Relaxed structures from a DFT study of an adlayer of CHC on Ir(111)

They can include metastable forms and reference structures, such as a clean host or a free molecule. Learned potentials proposed many of the starting structures, and made any amorphous part.

A slab (C18H9Ir96), relaxed in rev-vdW-DF2 with the first 64 atoms held:
123
Lattice="10.9144 0 0 -5.4572 9.4522 0 0 0 30" pbc="T T F"
Ir 1.364 0.788 6
Ir 4.093 0.788 6
Ir 6.822 0.788 6
Ir 9.55 0.788 6
Ir 0 3.151 6
Ir 2.729 3.151 6
Ir 5.457 3.151 6
Ir 8.186 3.151 6
Ir -1.364 5.514 6
Ir 1.364 5.514 6
Ir 4.093 5.514 6
Ir 6.822 5.514 6
Ir -2.729 7.877 6
Ir 0 7.877 6
Ir 2.729 7.877 6
Ir 5.457 7.877 6
Ir 0 0 8.228
Ir 2.729 0 8.228
Ir 5.457 0 8.228
Ir 8.186 0 8.228
Ir -1.364 2.363 8.228
Ir 1.364 2.363 8.228
Ir 4.093 2.363 8.228
Ir 6.822 2.363 8.228
Ir -2.729 4.726 8.228
Ir 0 4.726 8.228
Ir 2.729 4.726 8.228
Ir 5.457 4.726 8.228
Ir -4.093 7.089 8.228
Ir -1.364 7.089 8.228
Ir 1.364 7.089 8.228
Ir 4.093 7.089 8.228
Ir 0 1.575 10.456
Ir 2.729 1.575 10.456
Ir 5.457 1.575 10.456
Ir 8.186 1.575 10.456
Ir -1.364 3.938 10.456
Ir 1.364 3.938 10.456
Ir 4.093 3.938 10.456
Ir 6.822 3.938 10.456
Ir -2.729 6.301 10.456
Ir 0 6.301 10.456
Ir 2.729 6.301 10.456
Ir 5.457 6.301 10.456
Ir -4.093 8.665 10.456
Ir -1.364 8.665 10.456
Ir 1.364 8.665 10.456
Ir 4.093 8.665 10.456
Ir 1.364 0.788 12.684
Ir 4.093 0.788 12.684
Ir 6.822 0.788 12.684
Ir 9.55 0.788 12.684
Ir 0 3.151 12.684
Ir 2.729 3.151 12.684
Ir 5.457 3.151 12.684
Ir 8.186 3.151 12.684
Ir -1.364 5.514 12.684
Ir 1.364 5.514 12.684
Ir 4.093 5.514 12.684
Ir 6.822 5.514 12.684
Ir -2.729 7.877 12.684
Ir 0 7.877 12.684
Ir 2.729 7.877 12.684
Ir 5.457 7.877 12.684
Ir 8.198 0.009 14.94
Ir 10.904 0.009 14.94
Ir 9.551 2.349 14.917
Ir 1.378 2.352 14.912
Ir 4.093 2.377 14.9
Ir 6.839 2.352 14.898
Ir -2.717 4.738 14.878
Ir 0.012 4.749 14.863
Ir 2.747 4.732 14.897
Ir -1.363 7.08 14.884
Ir 1.372 7.076 14.861
Ir 4.111 7.102 14.936
Ir -2.755 9.443 14.892
Ir 0.01 9.441 14.86
Ir 5.473 4.721 14.952
Ir -4.094 7.094 14.962
Ir -1.361 8.684 17.021
Ir 5.442 1.527 17.069
Ir 6.821 3.806 17.089
Ir -1.334 3.943 17.067
Ir 1.436 3.941 17.065
Ir 2.744 6.277 17.057
Ir 1.314 8.682 17.096
Ir 2.815 1.553 17.182
Ir 0.041 1.695 17.216
Ir 4.103 3.92 17.206
Ir -2.76 6.282 17.243
Ir 5.454 6.257 17.223
Ir -4.062 8.659 17.41
Ir 3.997 8.663 17.397
Ir 0.039 6.299 18.218
C 8.187 4.604 18.356
C 0.025 0.171 18.52
C 6.665 0.712 18.487
Ir 8.539 1.802 18.59
C 0.014 4.371 18.608
C 1.652 7.318 18.578
C -1.539 7.424 18.586
C 0.574 3.106 18.816
C 3.024 7.383 18.825
C -2.89 7.678 18.885
C 3.019 1.23 19.099
C 3.819 4.005 19.119
C 7.655 3.587 19.155
C 5.626 6.198 19.16
C 9.773 0.294 19.303
C 7.072 1.018 19.71
H 1.138 2.724 19.673
H 3.592 6.997 19.675
H -3.394 7.498 19.841
H 6.943 3.718 19.974
H 4.124 9.206 20.237
C 3.14 0.96 20.291
C 3.559 4.084 20.317
C 5.764 6.198 20.382
H 6.779 0.973 20.757
H 3.266 0.769 21.337
H 3.373 4.139 21.37
H 5.848 6.122 21.448

A slab (C18H9Ir96), relaxed in rev-vdW-DF2 with the first 64 atoms held:
123
Lattice="10.9144 0 0 -5.4572 9.4522 0 0 0 30" pbc="T T F"
Ir 1.364 0.788 6
Ir 4.093 0.788 6
Ir 6.822 0.788 6
Ir 9.55 0.788 6
Ir 0 3.151 6
Ir 2.729 3.151 6
Ir 5.457 3.151 6
Ir 8.186 3.151 6
Ir -1.364 5.514 6
Ir 1.364 5.514 6
Ir 4.093 5.514 6
Ir 6.822 5.514 6
Ir -2.729 7.877 6
Ir 0 7.877 6
Ir 2.729 7.877 6
Ir 5.457 7.877 6
Ir 0 0 8.228
Ir 2.729 0 8.228
Ir 5.457 0 8.228
Ir 8.186 0 8.228
Ir -1.364 2.363 8.228
Ir 1.364 2.363 8.228
Ir 4.093 2.363 8.228
Ir 6.822 2.363 8.228
Ir -2.729 4.726 8.228
Ir 0 4.726 8.228
Ir 2.729 4.726 8.228
Ir 5.457 4.726 8.228
Ir -4.093 7.089 8.228
Ir -1.364 7.089 8.228
Ir 1.364 7.089 8.228
Ir 4.093 7.089 8.228
Ir 0 1.575 10.456
Ir 2.729 1.575 10.456
Ir 5.457 1.575 10.456
Ir 8.186 1.575 10.456
Ir -1.364 3.938 10.456
Ir 1.364 3.938 10.456
Ir 4.093 3.938 10.456
Ir 6.822 3.938 10.456
Ir -2.729 6.301 10.456
Ir 0 6.301 10.456
Ir 2.729 6.301 10.456
Ir 5.457 6.301 10.456
Ir -4.093 8.665 10.456
Ir -1.364 8.665 10.456
Ir 1.364 8.665 10.456
Ir 4.093 8.665 10.456
Ir 1.364 0.788 12.684
Ir 4.093 0.788 12.684
Ir 6.822 0.788 12.684
Ir 9.55 0.788 12.684
Ir 0 3.151 12.684
Ir 2.729 3.151 12.684
Ir 5.457 3.151 12.684
Ir 8.186 3.151 12.684
Ir -1.364 5.514 12.684
Ir 1.364 5.514 12.684
Ir 4.093 5.514 12.684
Ir 6.822 5.514 12.684
Ir -2.729 7.877 12.684
Ir 0 7.877 12.684
Ir 2.729 7.877 12.684
Ir 5.457 7.877 12.684
Ir 5.449 0.004 14.883
Ir 1.335 2.348 14.92
Ir 9.531 2.348 14.918
Ir 4.057 2.365 14.891
Ir 6.854 2.353 14.879
Ir -2.703 4.715 14.876
Ir 0.004 4.726 14.896
Ir 2.722 4.723 14.898
Ir 5.462 4.709 14.93
Ir -4.074 7.099 14.904
Ir -1.344 7.092 14.877
Ir 1.355 7.08 14.89
Ir 4.123 7.064 14.907
Ir 2.732 9.438 14.926
Ir 5.445 9.433 14.891
Ir 2.728 0.001 14.966
Ir 5.517 1.731 17.025
Ir -2.637 6.352 17.032
Ir -0.056 1.556 17.079
Ir 1.373 3.933 17.074
Ir 6.9 4.001 17.099
Ir 2.78 6.227 17.082
Ir 1.372 8.664 17.111
Ir 2.689 1.671 17.226
Ir 4.112 3.943 17.218
Ir 5.552 6.268 17.198
Ir 4.074 8.543 17.227
Ir -1.356 3.962 17.263
Ir -1.33 8.797 17.293
Ir -4.026 8.668 17.404
C 5.549 0.341 18.377
Ir 8.282 1.131 18.41
Ir 0.035 6.451 18.413
C 10.831 0.004 18.477
C 8.119 2.988 18.607
C 0.099 4.314 18.585
C -1.792 7.231 18.634
C 1.793 7.308 18.583
C 8.084 4.316 18.804
C 3.174 7.385 18.808
C -2.632 8.322 18.93
C 10.195 1.065 19.148
C 4.235 3.981 19.143
C 5.885 6.393 19.119
C 6.672 0.271 19.219
C 2.474 1.755 19.156
H -2.869 5.011 19.638
C 0.32 4.997 19.72
H 3.759 7.045 19.666
H -2.679 8.923 19.843
H -0.306 1.668 19.96
H 1.238 9.121 20.137
C 6.114 6.529 20.319
C 2.296 1.772 20.371
C 4.328 4.023 20.368
H 0.716 4.861 20.723
H 2.2 1.817 21.437
H 4.429 4.014 21.433
H 6.277 6.615 21.374

A slab (C20H10Ir96), relaxed in rev-vdW-DF2 with the first 64 atoms held:
126
Lattice="10.9144 0 0 -5.4572 9.4522 0 0 0 30" pbc="T T F"
Ir 1.364 0.788 6
Ir 4.093 0.788 6
Ir 6.822 0.788 6
Ir 9.55 0.788 6
Ir 0 3.151 6
Ir 2.729 3.151 6
Ir 5.457 3.151 6
Ir 8.186 3.151 6
Ir -1.364 5.514 6
Ir 1.364 5.514 6
Ir 4.093 5.514 6
Ir 6.822 5.514 6
Ir -2.729 7.877 6
Ir 0 7.877 6
Ir 2.729 7.877 6
Ir 5.457 7.877 6
Ir 0 0 8.228
Ir 2.729 0 8.228
Ir 5.457 0 8.228
Ir 8.186 0 8.228
Ir -1.364 2.363 8.228
Ir 1.364 2.363 8.228
Ir 4.093 2.363 8.228
Ir 6.822 2.363 8.228
Ir -2.729 4.726 8.228
Ir 0 4.726 8.228
Ir 2.729 4.726 8.228
Ir 5.457 4.726 8.228
Ir -4.093 7.089 8.228
Ir -1.364 7.089 8.228
Ir 1.364 7.089 8.228
Ir 4.093 7.089 8.228
Ir 0 1.575 10.456
Ir 2.729 1.575 10.456
Ir 5.457 1.575 10.456
Ir 8.186 1.575 10.456
Ir -1.364 3.938 10.456
Ir 1.364 3.938 10.456
Ir 4.093 3.938 10.456
Ir 6.822 3.938 10.456
Ir -2.729 6.301 10.456
Ir 0 6.301 10.456
Ir 2.729 6.301 10.456
Ir 5.457 6.301 10.456
Ir -4.093 8.665 10.456
Ir -1.364 8.665 10.456
Ir 1.364 8.665 10.456
Ir 4.093 8.665 10.456
Ir 1.364 0.788 12.684
Ir 4.093 0.788 12.684
Ir 6.822 0.788 12.684
Ir 9.55 0.788 12.684
Ir 0 3.151 12.684
Ir 2.729 3.151 12.684
Ir 5.457 3.151 12.684
Ir 8.186 3.151 12.684
Ir -1.364 5.514 12.684
Ir 1.364 5.514 12.684
Ir 4.093 5.514 12.684
Ir 6.822 5.514 12.684
Ir -2.729 7.877 12.684
Ir 0 7.877 12.684
Ir 2.729 7.877 12.684
Ir 5.457 7.877 12.684
Ir 2.7 0.006 14.885
Ir 8.188 0.002 14.912
Ir 10.904 0.002 14.897
Ir 1.347 2.343 14.888
Ir 4.099 2.373 14.897
Ir 6.839 2.368 14.88
Ir -2.72 4.721 14.889
Ir -0.01 4.702 14.89
Ir 2.729 4.713 14.882
Ir 5.439 4.734 14.934
Ir -1.403 7.092 14.883
Ir 1.372 7.105 14.881
Ir 4.057 7.069 14.891
Ir 6.816 7.091 14.901
Ir 0.016 9.437 14.901
Ir -1.349 2.379 14.969
Ir -0.001 6.398 16.984
Ir 5.473 1.534 17.066
Ir 2.803 1.563 17.125
Ir 1.449 3.862 17.12
Ir 4.072 8.561 17.119
Ir 8.182 1.674 17.178
Ir 6.84 3.972 17.16
Ir 2.654 6.186 17.2
Ir -2.642 6.33 17.196
Ir -1.228 8.634 17.163
Ir -4.036 8.731 17.22
Ir 4.129 3.891 17.342
Ir 5.376 6.233 17.256
Ir -1.251 3.956 17.645
Ir 1.39 8.56 17.585
Ir -0.198 1.465 17.953
C 8.381 0.058 18.435
C 6.714 2.416 18.399
C 0.304 5.099 18.378
C 1.624 2.37 18.53
C 6.829 5.476 18.466
C 5.649 7.997 18.491
C -2.647 9.438 18.46
C 1.649 5.184 18.782
C 4.56 7.336 18.892
C 9.053 1.094 19.077
C 4.4 3.643 19.101
C -3.119 6.16 19.126
C -1.563 9.079 19.138
C 0.843 1.989 19.547
C -1.721 4.039 19.522
C 1.161 8.074 19.467
C 6.204 2.271 19.705
H 2.108 4.878 19.728
H 3.949 7.15 19.771
H 8.829 1.625 20.004
C 5.078 3.038 20.116
H -2.916 6.675 20.061
H -0.989 9.133 20.055
H 6.629 1.531 20.393
H 0.675 2.071 20.616
C -1.968 4.133 20.725
C 1.116 7.798 20.662
H 4.727 3.028 21.15
H 1.013 7.5 21.685
H -2.24 4.207 21.757

A slab (C20H10Ir96), relaxed in rev-vdW-DF2 with the first 64 atoms held:
126
Lattice="10.9144 0 0 -5.4572 9.4522 0 0 0 30" pbc="T T F"
Ir 1.364 0.788 6
Ir 4.093 0.788 6
Ir 6.822 0.788 6
Ir 9.55 0.788 6
Ir 0 3.151 6
Ir 2.729 3.151 6
Ir 5.457 3.151 6
Ir 8.186 3.151 6
Ir -1.364 5.514 6
Ir 1.364 5.514 6
Ir 4.093 5.514 6
Ir 6.822 5.514 6
Ir -2.729 7.877 6
Ir 0 7.877 6
Ir 2.729 7.877 6
Ir 5.457 7.877 6
Ir 0 0 8.228
Ir 2.729 0 8.228
Ir 5.457 0 8.228
Ir 8.186 0 8.228
Ir -1.364 2.363 8.228
Ir 1.364 2.363 8.228
Ir 4.093 2.363 8.228
Ir 6.822 2.363 8.228
Ir -2.729 4.726 8.228
Ir 0 4.726 8.228
Ir 2.729 4.726 8.228
Ir 5.457 4.726 8.228
Ir -4.093 7.089 8.228
Ir -1.364 7.089 8.228
Ir 1.364 7.089 8.228
Ir 4.093 7.089 8.228
Ir 0 1.575 10.456
Ir 2.729 1.575 10.456
Ir 5.457 1.575 10.456
Ir 8.186 1.575 10.456
Ir -1.364 3.938 10.456
Ir 1.364 3.938 10.456
Ir 4.093 3.938 10.456
Ir 6.822 3.938 10.456
Ir -2.729 6.301 10.456
Ir 0 6.301 10.456
Ir 2.729 6.301 10.456
Ir 5.457 6.301 10.456
Ir -4.093 8.665 10.456
Ir -1.364 8.665 10.456
Ir 1.364 8.665 10.456
Ir 4.093 8.665 10.456
Ir 1.364 0.788 12.684
Ir 4.093 0.788 12.684
Ir 6.822 0.788 12.684
Ir 9.55 0.788 12.684
Ir 0 3.151 12.684
Ir 2.729 3.151 12.684
Ir 5.457 3.151 12.684
Ir 8.186 3.151 12.684
Ir -1.364 5.514 12.684
Ir 1.364 5.514 12.684
Ir 4.093 5.514 12.684
Ir 6.822 5.514 12.684
Ir -2.729 7.877 12.684
Ir 0 7.877 12.684
Ir 2.729 7.877 12.684
Ir 5.457 7.877 12.684
Ir 1.374 7.096 14.848
Ir 4.111 7.1 14.845
Ir 0.015 0.004 14.896
Ir 8.193 0.011 14.886
Ir -1.354 2.352 14.922
Ir 1.348 2.364 14.884
Ir 4.098 2.357 14.932
Ir 6.808 2.364 14.92
Ir -0.012 4.688 14.883
Ir 2.727 4.693 14.864
Ir 5.449 4.721 14.944
Ir 8.192 4.712 14.883
Ir -4.075 7.1 14.891
Ir -1.355 7.107 14.875
Ir 2.732 0.022 14.95
Ir 5.475 0.001 14.962
Ir -0.056 6.215 17.019
Ir 2.812 6.237 16.973
Ir 8.106 1.594 17.108
Ir 2.594 1.734 17.105
Ir -2.644 6.3 17.059
Ir 4.13 8.582 17.108
Ir -1.355 3.885 17.229
Ir 6.786 3.938 17.225
Ir -1.25 8.53 17.241
Ir 4.039 3.928 17.272
Ir 1.344 4.088 17.266
Ir 5.427 6.196 17.342
Ir -4 8.735 17.311
Ir 1.396 8.57 17.397
Ir -0.287 1.479 17.92
Ir 5.142 1.469 17.854
C 1.492 6.758 18.343
C 2.885 0.078 18.367
C 2.851 9.428 18.419
C 6.864 2.421 18.498
C 1.362 2.597 18.553
C 7.404 5.685 18.587
C 5.686 8.012 18.56
C 0.907 5.555 18.767
C 6.26 5.089 18.941
C 4.559 7.379 18.883
C 8.981 1.035 19.034
C 3.486 1.168 18.986
C -1.004 7.954 19.142
C -1.562 4.045 19.166
C 3.705 4.101 19.199
C 6.118 1.933 19.497
C 0.648 2.068 19.55
H 0.424 5.281 19.706
H 3.923 7.112 19.721
H 5.758 4.736 19.837
H 3.285 1.694 19.917
H 8.751 1.575 19.955
C -0.985 7.717 20.341
C -1.723 4.153 20.383
C 3.499 4.228 20.405
H 5.945 1.895 20.566
H 0.446 2.1 20.614
H -1.88 4.303 21.432
H 3.267 4.338 21.445
H -0.93 7.447 21.375

A slab (C20H10Ir96), relaxed in rev-vdW-DF2 with the first 64 atoms held:
126
Lattice="10.9144 0 0 -5.4572 9.4522 0 0 0 30" pbc="T T F"
Ir 1.364 0.788 6
Ir 4.093 0.788 6
Ir 6.822 0.788 6
Ir 9.55 0.788 6
Ir 0 3.151 6
Ir 2.729 3.151 6
Ir 5.457 3.151 6
Ir 8.186 3.151 6
Ir -1.364 5.514 6
Ir 1.364 5.514 6
Ir 4.093 5.514 6
Ir 6.822 5.514 6
Ir -2.729 7.877 6
Ir 0 7.877 6
Ir 2.729 7.877 6
Ir 5.457 7.877 6
Ir 0 0 8.228
Ir 2.729 0 8.228
Ir 5.457 0 8.228
Ir 8.186 0 8.228
Ir -1.364 2.363 8.228
Ir 1.364 2.363 8.228
Ir 4.093 2.363 8.228
Ir 6.822 2.363 8.228
Ir -2.729 4.726 8.228
Ir 0 4.726 8.228
Ir 2.729 4.726 8.228
Ir 5.457 4.726 8.228
Ir -4.093 7.089 8.228
Ir -1.364 7.089 8.228
Ir 1.364 7.089 8.228
Ir 4.093 7.089 8.228
Ir 0 1.575 10.456
Ir 2.729 1.575 10.456
Ir 5.457 1.575 10.456
Ir 8.186 1.575 10.456
Ir -1.364 3.938 10.456
Ir 1.364 3.938 10.456
Ir 4.093 3.938 10.456
Ir 6.822 3.938 10.456
Ir -2.729 6.301 10.456
Ir 0 6.301 10.456
Ir 2.729 6.301 10.456
Ir 5.457 6.301 10.456
Ir -4.093 8.665 10.456
Ir -1.364 8.665 10.456
Ir 1.364 8.665 10.456
Ir 4.093 8.665 10.456
Ir 1.364 0.788 12.684
Ir 4.093 0.788 12.684
Ir 6.822 0.788 12.684
Ir 9.55 0.788 12.684
Ir 0 3.151 12.684
Ir 2.729 3.151 12.684
Ir 5.457 3.151 12.684
Ir 8.186 3.151 12.684
Ir -1.364 5.514 12.684
Ir 1.364 5.514 12.684
Ir 4.093 5.514 12.684
Ir 6.822 5.514 12.684
Ir -2.729 7.877 12.684
Ir 0 7.877 12.684
Ir 2.729 7.877 12.684
Ir 5.457 7.877 12.684
Ir 2.728 0.02 14.842
Ir -1.405 7.07 14.847
Ir 0.004 0.008 14.92
Ir 5.483 0.021 14.89
Ir 8.182 0.004 14.912
Ir 6.821 2.348 14.907
Ir -1.351 2.366 14.948
Ir 1.359 2.351 14.896
Ir 4.109 2.37 14.914
Ir -2.719 4.709 14.894
Ir 0 4.696 14.88
Ir 2.744 4.72 14.924
Ir 5.462 4.727 14.925
Ir 1.388 7.098 14.886
Ir 4.071 7.075 14.885
Ir 6.818 7.089 14.901
Ir -0.028 6.414 16.964
Ir -1.305 8.601 16.999
Ir 2.755 1.578 17.12
Ir 8.149 1.644 17.127
Ir 1.4 3.867 17.105
Ir 4.188 8.579 17.108
Ir -4.044 8.719 17.123
Ir 4.155 3.882 17.232
Ir 6.856 3.99 17.157
Ir -2.651 6.325 17.207
Ir 5.476 6.288 17.24
Ir 2.58 6.188 17.43
Ir -1.298 3.931 17.578
Ir 1.298 8.612 17.568
Ir 5.236 1.422 17.871
Ir -0.253 1.421 17.953
C 0.183 5.081 18.348
C 8.35 0.004 18.373
C -2.579 9.253 18.395
C 1.503 2.394 18.487
C 6.885 2.532 18.486
C 6.84 5.494 18.506
C 3.921 6.885 18.56
C 1.486 5.131 18.842
C 4.989 7.637 18.863
C 3.59 0.854 18.985
C 9.01 1.017 19.059
C 4.2 3.997 19.183
C -3.087 6.152 19.152
C 0.779 8.227 19.416
C 0.791 1.968 19.536
C 6.156 2.022 19.49
C -1.703 3.962 19.487
H 5.524 7.99 19.738
H 1.922 4.816 19.791
H 3.434 1.337 19.954
H 8.765 1.531 19.991
H -2.79 6.595 20.097
C 4.261 4.097 20.409
H 6.056 1.876 20.558
H 0.643 2.051 20.608
C 0.5 8.013 20.588
C -1.888 4.024 20.701
H 4.29 4.219 21.473
H 0.24 7.771 21.598
H -2.114 4.083 21.746

A slab (C20H10Ir96), relaxed in rev-vdW-DF2 with the first 64 atoms held:
126
Lattice="10.9144 0 0 -5.4572 9.4522 0 0 0 30" pbc="T T F"
Ir 1.364 0.788 6
Ir 4.093 0.788 6
Ir 6.822 0.788 6
Ir 9.55 0.788 6
Ir 0 3.151 6
Ir 2.729 3.151 6
Ir 5.457 3.151 6
Ir 8.186 3.151 6
Ir -1.364 5.514 6
Ir 1.364 5.514 6
Ir 4.093 5.514 6
Ir 6.822 5.514 6
Ir -2.729 7.877 6
Ir 0 7.877 6
Ir 2.729 7.877 6
Ir 5.457 7.877 6
Ir 0 0 8.228
Ir 2.729 0 8.228
Ir 5.457 0 8.228
Ir 8.186 0 8.228
Ir -1.364 2.363 8.228
Ir 1.364 2.363 8.228
Ir 4.093 2.363 8.228
Ir 6.822 2.363 8.228
Ir -2.729 4.726 8.228
Ir 0 4.726 8.228
Ir 2.729 4.726 8.228
Ir 5.457 4.726 8.228
Ir -4.093 7.089 8.228
Ir -1.364 7.089 8.228
Ir 1.364 7.089 8.228
Ir 4.093 7.089 8.228
Ir 0 1.575 10.456
Ir 2.729 1.575 10.456
Ir 5.457 1.575 10.456
Ir 8.186 1.575 10.456
Ir -1.364 3.938 10.456
Ir 1.364 3.938 10.456
Ir 4.093 3.938 10.456
Ir 6.822 3.938 10.456
Ir -2.729 6.301 10.456
Ir 0 6.301 10.456
Ir 2.729 6.301 10.456
Ir 5.457 6.301 10.456
Ir -4.093 8.665 10.456
Ir -1.364 8.665 10.456
Ir 1.364 8.665 10.456
Ir 4.093 8.665 10.456
Ir 1.364 0.788 12.684
Ir 4.093 0.788 12.684
Ir 6.822 0.788 12.684
Ir 9.55 0.788 12.684
Ir 0 3.151 12.684
Ir 2.729 3.151 12.684
Ir 5.457 3.151 12.684
Ir 8.186 3.151 12.684
Ir -1.364 5.514 12.684
Ir 1.364 5.514 12.684
Ir 4.093 5.514 12.684
Ir 6.822 5.514 12.684
Ir -2.729 7.877 12.684
Ir 0 7.877 12.684
Ir 2.729 7.877 12.684
Ir 5.457 7.877 12.684
Ir -1.377 7.099 14.809
Ir 0.011 0.005 14.944
Ir 2.72 0.015 14.854
Ir 5.486 0.027 14.88
Ir 8.182 0.01 14.905
Ir 1.349 2.347 14.906
Ir 4.1 2.359 14.932
Ir 6.817 2.358 14.927
Ir 0.003 4.7 14.88
Ir 2.739 4.721 14.941
Ir 5.438 4.699 14.911
Ir 8.187 4.702 14.907
Ir 1.398 7.098 14.881
Ir 4.064 7.082 14.865
Ir 6.815 7.09 14.88
Ir -1.359 2.37 14.958
Ir -2.613 6.284 17.003
Ir 0.015 6.414 16.98
Ir 4.123 8.547 17.041
Ir -1.292 8.6 16.986
Ir 2.692 1.538 17.113
Ir 1.404 3.925 17.133
Ir 5.335 6.242 17.064
Ir 8.165 1.673 17.166
Ir 4.116 3.877 17.259
Ir 6.847 4.094 17.256
Ir -4.141 8.564 17.498
Ir 1.304 8.631 17.514
Ir -1.321 3.977 17.597
Ir 2.699 6.246 17.639
Ir 5.244 1.449 17.803
Ir -0.244 1.328 17.978
C 0.17 5.092 18.384
C 6.93 6.745 18.356
C -2.516 9.287 18.397
C 2.923 9.387 18.371
C 1.46 2.407 18.47
C 6.887 2.581 18.508
C 6.365 5.534 18.77
C 1.454 5.138 18.916
C 3.63 0.9 18.968
C 9.013 0.95 19.071
C 4.054 3.835 19.207
C 3.474 6.833 19.337
C 0.668 8.309 19.342
C 0.762 1.984 19.533
C 6.131 2.012 19.458
C -1.755 3.982 19.51
H 5.915 5.239 19.72
H 3.48 1.408 19.923
H 1.839 4.808 19.882
H 8.792 1.424 20.029
C 4.031 3.779 20.436
C 3.891 7.176 20.436
H 6.007 1.802 20.513
C 0.294 8.121 20.49
H 0.627 2.069 20.607
C -1.964 4.023 20.716
H 4.281 7.483 21.385
H 3.973 3.851 21.504
H -0.038 7.885 21.48
H -2.198 4.079 21.759
